Relaxed structures: amorphous Hf37Zr32Ta31 oxide

A learned potential made each cell by melting and quenching, and DFT then relaxed it at 0 K.

A cell of the glass, with its volume free (Hf12O69Ta10Zr10), relaxed in r2SCAN+rVV10:
101
Lattice="10.966 0 0 0 10.966 0 0 0 10.966" pbc="T T T"
O 1.248 4.738 0.143
O 3.381 8.593 0.079
O 10.179 6.19 0.242
O 9.908 9.028 0.167
O 9.536 1.593 0.281
O 3.794 5.957 0.309
O 0.821 0.35 0.363
Ta 3.14 4.133 0.673
O 7.522 3.654 1.062
Zr 4.736 9.964 1.139
O 7.933 7.54 1.17
O 1.978 2.56 1.337
Ta 0.055 1.603 1.619
O 4.439 3.289 1.741
O 0.979 7.306 1.66
Zr 2.999 7.397 1.72
Hf 6.247 2.184 1.842
O 5.099 7.857 1.761
Zr 9.955 8.024 1.862
Hf 0.358 5.31 1.98
O 4.772 0.82 2.136
O 10.441 3.445 2.102
O 2.44 5.166 2.412
O 6.546 9.934 2.391
O 3.241 9.577 2.458
O 9.561 6.045 2.633
O 10.117 0.225 2.66
O 7.74 1.464 2.845
Hf 3.188 1.774 2.892
Zr 8.229 4.548 2.881
Hf 6.764 7.819 2.866
O 1.235 1.311 3.282
O 6.938 5.891 3.313
O 8.626 8.698 3.316
O 6.281 3.34 3.612
O 0.2 8.876 3.613
Hf 8.219 10.675 3.555
O 2.847 7.452 3.869
O 0.649 5.964 4.088
O 3.474 3.247 4.165
Hf 3.809 9.313 4.381
O 3.53 0.436 4.476
Zr 0.57 10.848 4.516
Zr 2.515 5.085 4.563
O 5.61 8.288 4.577
O 9.022 4.042 4.675
Ta 1.032 7.706 4.889
O 4.443 5.435 5.016
Ta 5.246 3.764 5.09
O 9.712 0.158 5.211
O 1.993 9.418 5.325
O 7.383 10.242 5.406
O 1.494 0.992 6.109
O 2.149 6.602 6.119
O 1.9 3.992 6.21
O 6.621 4.425 6.248
O 4.671 9.941 6.184
O 7.496 2.008 6.274
O 4.581 2.471 6.381
Ta 8.536 3.612 6.389
O 7.414 7.272 6.377
O 10.836 8.168 6.362
Ta 6.288 8.784 6.399
Hf 3.54 0.605 6.608
Hf 8.475 0.354 6.831
O 9.984 2.475 6.961
Hf 0.985 2.493 7.417
O 8.616 5.094 7.575
O 5.353 7.748 7.742
O 4.495 4.949 7.829
Zr 2.485 5.532 7.759
Zr 6.717 5.936 7.754
O 7.09 9.972 7.836
O 9.788 10.187 8.01
O 2.949 10.242 8.076
Ta 10.689 8.426 8.226
O 5.285 0.962 8.296
O 2.842 1.796 8.279
Hf 4.831 3.012 8.437
O 0.446 6.596 8.542
O 1.21 4.152 8.655
O 2.955 7.071 8.835
O 9.063 7.735 8.831
O 8.149 1.205 8.853
O 0.511 1.192 8.974
O 6.643 3.643 9.004
Ta 6.524 0.082 9.419
O 0.832 9.535 9.366
Ta 2.191 0.171 9.493
O 9.601 3.88 9.682
O 6.576 6.702 9.704
Ta 10.879 5.214 9.785
Zr 4.539 7.473 9.812
O 3.757 3.481 10.036
Zr 10.058 10.896 10.064
Hf 8.046 2.831 10.228
O 5.819 9.334 10.225
Hf 7.856 8.249 10.345
O 8.07 10.26 10.379
O 3.621 0.237 10.705
O 6.442 1.414 10.87

A cell of the glass, with its volume free (Hf12O69Ta10Zr10), relaxed in r2SCAN+rVV10:
101
Lattice="10.9436 0 0 0 10.9436 0 0 0 10.9436" pbc="T T T"
O 8.333 1.819 0.111
O 6.37 3.726 0.182
O 9.19 5.218 0.151
O 6.021 6.174 0.2
O 2.511 7.923 0.338
O 0.052 2.848 0.408
O 10.5 0.447 0.489
O 6.486 8.804 0.623
O 1.222 5.34 0.784
Ta 4.601 4.511 0.933
O 6.129 0.896 0.971
Hf 4.538 8.091 1.016
O 10.875 7.956 1.216
Hf 7.567 5.346 1.293
O 8.658 9.999 1.462
O 2.169 0.91 1.567
Zr 4.129 1.039 1.621
O 3.804 6.143 1.646
O 4.167 9.903 1.844
Zr 7.915 0.991 1.94
O 3.878 3.097 1.85
O 8.192 7.12 1.889
Hf 0.433 1.526 2.005
Zr 1.465 6.979 2.004
Ta 7.446 8.855 2.448
O 5.788 5.091 2.611
O 9.412 1.822 2.985
O 3.055 7.936 2.971
O 5.632 7.974 2.977
O 6.731 2.325 3.23
O 8.306 4.893 3.153
O 0.25 5.591 3.22
O 6.971 10.577 3.34
O 0.104 0.077 3.591
Zr 9.518 6.697 3.609
O 4.415 0.723 3.685
O 0.681 2.628 3.745
Ta 4.331 6.369 3.655
O 0.373 8.052 3.742
O 2.779 5.359 3.897
O 8.628 8.527 3.909
Hf 4.027 9.553 3.913
Hf 6.722 4.1 4.21
Zr 1.171 4.374 4.637
Hf 6.169 0.946 4.732
Ta 0.508 9.548 4.835
Ta 10.109 1.522 4.856
O 2.304 9.909 4.886
O 5.268 5.41 5.03
O 4.156 7.693 5.134
O 8.288 1.735 5.348
O 9.474 6.196 5.477
O 5.208 10.151 5.499
O 5.718 2.854 5.643
O 2.487 3.405 5.946
O 7.88 4.317 5.856
O 10.284 10.846 5.941
O 6.976 6.995 6.022
O 10.705 2.84 6.105
O 0.868 5.312 6.452
O 0.212 8.525 6.489
Hf 5.109 6.937 6.731
O 6.543 0.834 6.795
Ta 8.233 6.004 6.948
Hf 4.127 3.242 7.002
Hf 7.483 2.702 7.125
O 3.994 1.22 7.34
Ta 5.173 10.553 7.413
O 4.725 5.148 7.599
O 7.709 9.325 7.632
Zr 0.941 3.526 7.744
Hf 0.774 6.895 7.691
O 5.298 8.667 7.658
Zr 9.559 9.206 7.849
O 9.565 6.998 7.925
O 2.67 7.465 7.99
O 7.786 4.538 8.243
O 3.378 10.128 8.29
O 5.841 2.915 8.485
O 2.744 3.111 8.514
O 6.671 6.776 8.534
O 0.765 1.59 8.749
O 8.296 1.711 8.665
O 0.828 5.294 9.017
Zr 2.742 1.007 9.124
O 10.19 3.441 9.067
O 9.986 10.714 9.116
O 6.102 10.733 9.193
Zr 5.969 5.001 9.277
O 0.536 8.33 9.272
Hf 6.681 8.68 9.431
Ta 2.58 8.734 9.519
Ta 9.954 1.571 9.789
O 8.71 8.65 9.901
O 4.538 8.463 9.988
Hf 6.436 1.639 10.068
O 4.071 4.674 10.144
O 1.858 10.379 10.183
O 4.232 1.466 10.401
Ta 10.877 4.621 10.619
Zr 10.275 9.368 10.918

A cell of the glass, with its volume free (Hf11O67Ta10Zr10), relaxed in r2SCAN+rVV10:
98
Lattice="10.9088 0 0 0 10.9088 0 0 0 10.9088" pbc="T T T"
O 0.045 4.668 0.417
Ta 8.847 4.558 0.459
O 5.971 6.513 0.465
O 2.652 2.957 0.707
O 7.726 8.789 0.717
O 5.607 2.731 0.998
O 4.795 10.511 1.141
Ta 0.756 2.898 1.338
O 3.815 7.876 1.303
O 7.574 0.501 1.369
O 9.622 2.957 1.399
Ta 4.228 3.808 1.482
O 0.508 8.476 1.453
O 7.662 4.95 1.78
O 0.374 1.351 2.26
O 9.673 10.296 2.294
Zr 5.924 1.274 2.481
Hf 9.154 1.347 2.548
Hf 6.324 6.309 2.505
Ta 4.167 9.325 2.504
O 4.618 5.274 2.594
Hf 7.914 9.29 2.717
O 1.565 3.69 2.945
O 8.235 7.228 2.898
O 7.448 2.546 2.999
O 4.069 2.635 3.122
O 5.805 8.317 3.073
O 2.424 9.496 3.107
Zr 0.402 9.364 3.355
O 4.727 0.03 3.602
O 7.124 10.796 3.774
O 0.233 7.447 3.968
O 6.707 5.291 4.312
O 9.262 9.1 4.344
Ta 9.382 6.964 4.443
O 9.333 1.653 4.496
Ta 2.675 3.086 4.472
O 9.488 5.026 4.489
Zr 7.715 3.501 4.772
O 2.267 1.464 5.105
O 0.579 10.375 5.243
O 6.251 2.03 5.256
Hf 5.675 10.743 5.45
O 7.775 7.374 5.572
O 3.844 9.777 5.605
O 3.993 3.757 5.706
Zr 9.542 0.074 5.768
O 1.535 4.183 5.804
Zr 6.273 6.144 6.19
O 4.27 6.377 6.181
O 10.025 6.716 6.341
O 8.97 3.441 6.408
Zr 10.568 4.758 6.411
O 5.837 8.762 6.432
O 7.561 10.617 6.417
O 2.142 8.417 6.507
O 6.562 4.25 6.627
Zr 2.344 10.776 6.554
O 4.477 0.996 6.725
O 9.662 9.218 6.926
Ta 5.364 2.652 6.966
Hf 4.009 8.262 7.139
Hf 7.748 8.722 7.176
Hf 2.979 5.061 7.253
Hf 0.383 8.104 7.305
O 9.998 1.238 7.357
O 1.152 6.087 7.496
O 1.868 1.447 8.047
O 6.759 2.09 8.067
O 6.943 6.888 8.077
O 0.989 9.967 8.092
O 4.098 3.534 8.181
O 3.726 9.925 8.264
Zr 8.614 2.754 8.35
O 10.161 4.367 8.428
O 3.703 6.652 8.566
Hf 0.138 0.658 9.007
O 1.985 4.428 9.044
O 8.124 8.989 9.12
O 0.013 7.685 9.247
Hf 2.676 2.581 9.484
Zr 0.483 5.666 9.557
O 9.116 1.261 9.674
O 6.33 10.756 9.765
O 4.075 1.254 9.892
O 5.172 8.336 9.868
O 7.938 3.713 10.033
Ta 4.507 10.371 9.99
Hf 7.273 7.417 10.101
O 0.82 2.026 10.392
O 10.48 10.116 10.363
O 8.929 6.255 10.463
Ta 3.993 6.864 10.55
O 2 6.971 10.527
Zr 8.183 10.531 10.49
Ta 0.989 8.793 10.656
O 2.562 9.787 10.654
O 4.02 4.992 10.843
